Relaxed structures: Cm AlGa3N4(010) [wurtzite (11-20)] on I41/amd ZrSiO4(110)

1 cell of AlGa3N4(010) on 2 of ZrSiO4(110), with [001] along [1-1-1]; the film is strained by +4.6% and −4.9% in the plane and +0.2% along its normal. The learned potential PET-MAD placed the film on the substrate, for up to three pairs of terminations. DFT then relaxed up to 6 Å on each side of the interface, with the rest of the substrate held and the rest of the film rigid, and the same atoms of each slab alone.

The strained slab of Cm AlGa3N4(010) [wurtzite (11-20)] alone (12 Al, 36 Ga and 48 N atoms), relaxed in r2SCAN+rVV10:
96
Lattice="5.5484 0 0 0.9175 10.0844 0 0 0 30.72" pbc="T T F"
N 1.852 1.976 6.604
N 2.331 7.083 6.647
N 3.962 4.426 6.717
N 4.385 9.469 6.675
Ga 3.515 1.2 6.849
Ga 3.96 6.248 6.848
Ga 2.239 3.752 6.86
Al 2.713 8.809 6.894
Ga 0.917 1.343 8.172
N 4.646 1.961 8.218
Al 4.863 3.843 8.215
N 1.128 4.462 8.239
Ga 1.383 6.388 8.171
N 5.108 6.965 8.22
Ga 5.341 8.883 8.206
N 1.669 9.492 8.261
Ga 3.705 1.32 9.834
N 1.871 1.93 9.806
Ga 2.093 3.856 9.835
N 3.999 4.411 9.829
Ga 4.161 6.355 9.831
N 2.336 7.011 9.811
Al 2.543 8.896 9.845
N 4.383 9.475 9.825
Ga 0.935 1.322 11.393
N 4.66 1.966 11.4
Al 4.858 3.848 11.403
N 1.142 4.444 11.405
Ga 1.401 6.374 11.394
N 5.115 6.966 11.401
Ga 5.321 8.89 11.403
N 1.672 9.466 11.411
Ga 3.714 1.328 12.982
N 1.882 1.924 12.982
Ga 2.086 3.849 12.982
N 3.995 4.418 12.982
Ga 4.165 6.36 12.982
N 2.346 7.013 12.982
Al 2.537 8.893 12.982
N 4.373 9.482 12.982
Ga 0.932 1.318 14.566
N 4.661 1.97 14.566
Al 4.853 3.851 14.566
N 1.14 4.44 14.566
Ga 1.399 6.371 14.566
N 5.115 6.966 14.566
Ga 5.319 8.891 14.566
N 1.68 9.46 14.566
Ga 3.714 1.328 16.15
N 1.882 1.924 16.151
Ga 2.086 3.849 16.15
N 3.995 4.418 16.15
Ga 4.165 6.36 16.15
N 2.346 7.013 16.151
Al 2.537 8.893 16.15
N 4.373 9.482 16.15
Ga 0.932 1.318 17.735
N 4.661 1.97 17.735
Al 4.853 3.851 17.734
N 1.14 4.44 17.734
Ga 1.399 6.371 17.735
N 5.115 6.966 17.735
Ga 5.319 8.891 17.735
N 1.68 9.46 17.734
Ga 3.714 1.328 19.319
N 1.882 1.924 19.319
Ga 2.086 3.849 19.319
N 3.995 4.418 19.319
Ga 4.165 6.36 19.319
N 2.346 7.013 19.319
Al 2.537 8.893 19.319
N 4.373 9.482 19.319
Ga 0.925 1.312 20.881
N 4.652 1.964 20.91
Al 4.858 3.848 20.878
N 1.15 4.427 20.901
Ga 1.389 6.358 20.876
N 5.105 6.967 20.914
Ga 5.324 8.895 20.879
N 1.683 9.45 20.899
Ga 3.697 1.339 22.542
N 1.875 1.916 22.497
Ga 2.106 3.837 22.517
N 3.982 4.448 22.462
Ga 4.148 6.382 22.542
N 2.327 6.998 22.502
Al 2.551 8.878 22.503
N 4.362 9.496 22.481
Al 5.025 3.763 23.82
Ga 5.483 8.793 23.849
Ga 0.722 1.201 23.854
Ga 1.193 6.233 23.853
N 1.657 9.464 24.009
N 4.645 2.038 24.069
N 1.148 4.421 24.051
N 5.085 7.02 24.111
